Relaxed surfaces of La2Ti3O9 (Pmmm)

Miller indices refer to the conventional cell with roughly a = 11.6 Å, b = 3.9 Å, c = 7.8 Å. A slab's termination, or an adsorbate's site, needn't be the most stable one. Unless it was free, the lattice is the bulk crystal's, which may come from another functional.

A (100) slab (4 La, 18 O and 6 Ti atoms), relaxed in r2SCAN with the first 10 atoms held:
28
Lattice="3.8522 0 0 0 7.815 0 0 0 25.4913" pbc="T T F"
Ti 1.926 1.897 11.613
Ti 1.926 5.918 11.613
O 0 2.014 11.808
O 1.926 3.908 11.79
O 0 5.801 11.808
O 1.926 0 11.898
La 0 0 13.652
O 1.926 1.973 13.652
La 0 3.908 13.652
O 1.926 5.842 13.652
O 1.926 0 7.497
O 0 2.04 7.759
O 0 5.775 7.759
Ti 1.926 1.789 7.902
O 1.926 3.908 7.926
Ti 1.926 6.026 7.902
La 0 3.908 9.378
O 1.926 2.002 9.736
O 1.926 5.813 9.736
O 1.926 3.908 15.414
O 1.926 0 15.483
O 0 2.054 15.57
O 0 5.761 15.57
Ti 1.926 1.894 15.761
Ti 1.926 5.921 15.761
La 0 3.908 17.374
O 1.926 2.393 17.521
O 1.926 5.422 17.521

A (310) slab (16 La, 72 O and 24 Ti atoms), relaxed in r2SCAN with the first 44 atoms held:
112
Lattice="7.815 0 0 0 16.4196 0 0 0 26.5859" pbc="T T F"
La 3.908 5.431 11.832
O 0 13.599 11.791
O 0 2.787 11.925
Ti 1.8 2.787 11.925
O 3.908 2.787 11.925
Ti 6.015 2.787 11.925
Ti 1.897 8.193 11.858
Ti 5.918 8.193 11.858
La 0 10.997 11.925
La 3.908 10.997 11.925
O 3.908 13.676 11.867
La 3.908 0.144 12.017
O 3.908 8.319 11.982
Ti 1.897 13.801 11.992
Ti 5.918 13.801 11.992
O 0 8.395 12.058
O 2.014 12.307 13.222
O 5.801 12.307 13.222
O 2.153 1.432 13.293
O 5.662 1.432 13.293
O 2.15 4.174 13.298
O 5.665 4.174 13.298
O 1.973 9.642 13.293
O 5.842 9.642 13.293
O 2.15 15.109 13.288
O 5.665 15.109 13.288
O 2.014 6.976 13.363
O 5.801 6.976 13.363
O 0 10.888 14.528
La 3.908 2.72 14.569
Ti 1.897 5.482 14.594
Ti 5.918 5.482 14.594
O 3.908 10.964 14.604
O 0 0.076 14.661
Ti 1.8 0.076 14.661
O 3.908 0.076 14.661
Ti 6.015 0.076 14.661
O 3.908 5.608 14.719
La 0 8.286 14.661
La 3.908 8.286 14.661
Ti 1.897 11.09 14.728
Ti 5.918 11.09 14.728
O 0 5.684 14.795
La 3.908 13.852 14.754
O 2.086 9.552 7.878
O 5.541 9.42 7.961
O 5.224 0.974 8.09
O 5.074 4.643 8.125
O 2.787 6.164 8.123
O 1.845 12.547 8.107
O 5.796 12.517 8.095
O 2.91 15.801 8.204
O 7.803 5.443 8.734
La 3.709 8.345 8.847
O 0.015 16.049 8.788
Ti 5.808 10.804 8.972
Ti 1.841 10.875 8.977
La 4.155 2.77 9.11
La 7.7 13.384 9.052
La 3.804 13.472 9.112
Ti 6.147 0.175 9.314
Ti 6.106 5.411 9.287
Ti 1.707 5.593 9.306
Ti 1.777 16.364 9.332
O 3.87 11.002 9.39
O 7.756 11.037 9.361
O 5.485 15.148 10.241
O 2.34 4.132 10.342
O 2.286 1.453 10.361
O 5.449 6.817 10.358
O 5.725 1.429 10.599
O 5.698 4.121 10.564
O 2.153 6.812 10.599
O 1.986 9.609 10.627
O 2.103 15.112 10.584
O 5.822 9.67 10.699
O 1.959 12.367 10.678
O 5.841 12.439 10.667
O 1.974 6.844 15.919
O 5.856 6.916 15.908
O 1.993 9.613 15.887
O 2.09 1.435 15.987
O 5.712 4.171 16.002
O 5.829 9.674 15.959
O 5.662 12.471 15.987
O 2.117 15.162 16.022
O 5.529 1.411 16.224
O 2.366 12.467 16.228
O 5.475 15.151 16.244
O 2.33 4.135 16.345
O 0.059 8.246 17.225
O 3.945 8.281 17.196
Ti 1.668 2.688 17.272
Ti 6.038 2.919 17.254
Ti 6.108 13.691 17.28
Ti 1.709 13.872 17.299
La 3.66 0.094 17.476
La 4.011 5.811 17.474
La 0.115 5.9 17.534
Ti 5.974 8.408 17.608
Ti 2.007 8.479 17.614
La 4.106 10.939 17.739
O 7.8 3.234 17.798
O 0.012 13.84 17.852
O 4.905 3.482 18.382
O 2.591 1.889 18.496
O 5.97 6.736 18.479
O 2.019 6.766 18.491
O 5.028 13.119 18.463
O 2.741 14.64 18.46
O 2.274 9.864 18.625
O 5.729 9.731 18.708

A (001) slab (8 La, 36 O and 12 Ti atoms), relaxed in r2SCAN with the first 22 atoms held:
56
Lattice="3.8522 0 0 0 11.6641 0 0 0 31.2701" pbc="T T F"
O 1.926 3.88 13.485
O 0 5.832 13.482
O 1.926 7.784 13.485
O 0 1.844 13.621
O 0 9.82 13.621
O 1.926 0 13.662
Ti 1.926 2.039 13.738
Ti 1.926 9.625 13.738
Ti 1.926 5.832 13.835
La 0 0 15.635
O 1.926 1.754 15.635
O 1.926 5.832 15.635
O 1.926 9.91 15.635
Ti 1.926 5.832 17.435
Ti 1.926 2.039 17.532
Ti 1.926 9.625 17.532
O 1.926 0 17.608
O 0 1.844 17.649
O 0 9.82 17.649
O 1.926 3.88 17.785
O 0 5.832 17.788
O 1.926 7.784 17.785
O 1.926 1.508 7.862
O 1.926 10.156 7.862
La 0 0 8.029
Ti 1.926 2.027 9.612
Ti 1.926 9.637 9.612
O 0 1.832 9.831
O 1.926 3.901 9.83
O 0 5.832 9.78
O 1.926 7.763 9.83
O 0 9.832 9.831
Ti 1.926 5.832 9.86
O 1.926 0 10.013
O 1.926 5.832 11.645
O 1.926 2.001 11.726
O 1.926 9.663 11.726
La 0 0 11.761
La 0 3.856 11.779
La 0 7.808 11.779
O 1.926 1.832 19.532
O 1.926 5.832 19.485
O 1.926 9.832 19.532
La 0 0 19.635
La 0 4.125 19.698
La 0 7.539 19.698
O 1.926 0 21.445
O 0 1.903 21.364
Ti 1.926 1.972 21.383
O 1.926 3.813 21.395
O 0 5.832 21.373
O 1.926 7.851 21.395
Ti 1.926 9.692 21.383
O 0 9.761 21.364
Ti 1.926 5.832 22.005
O 1.926 5.832 23.617
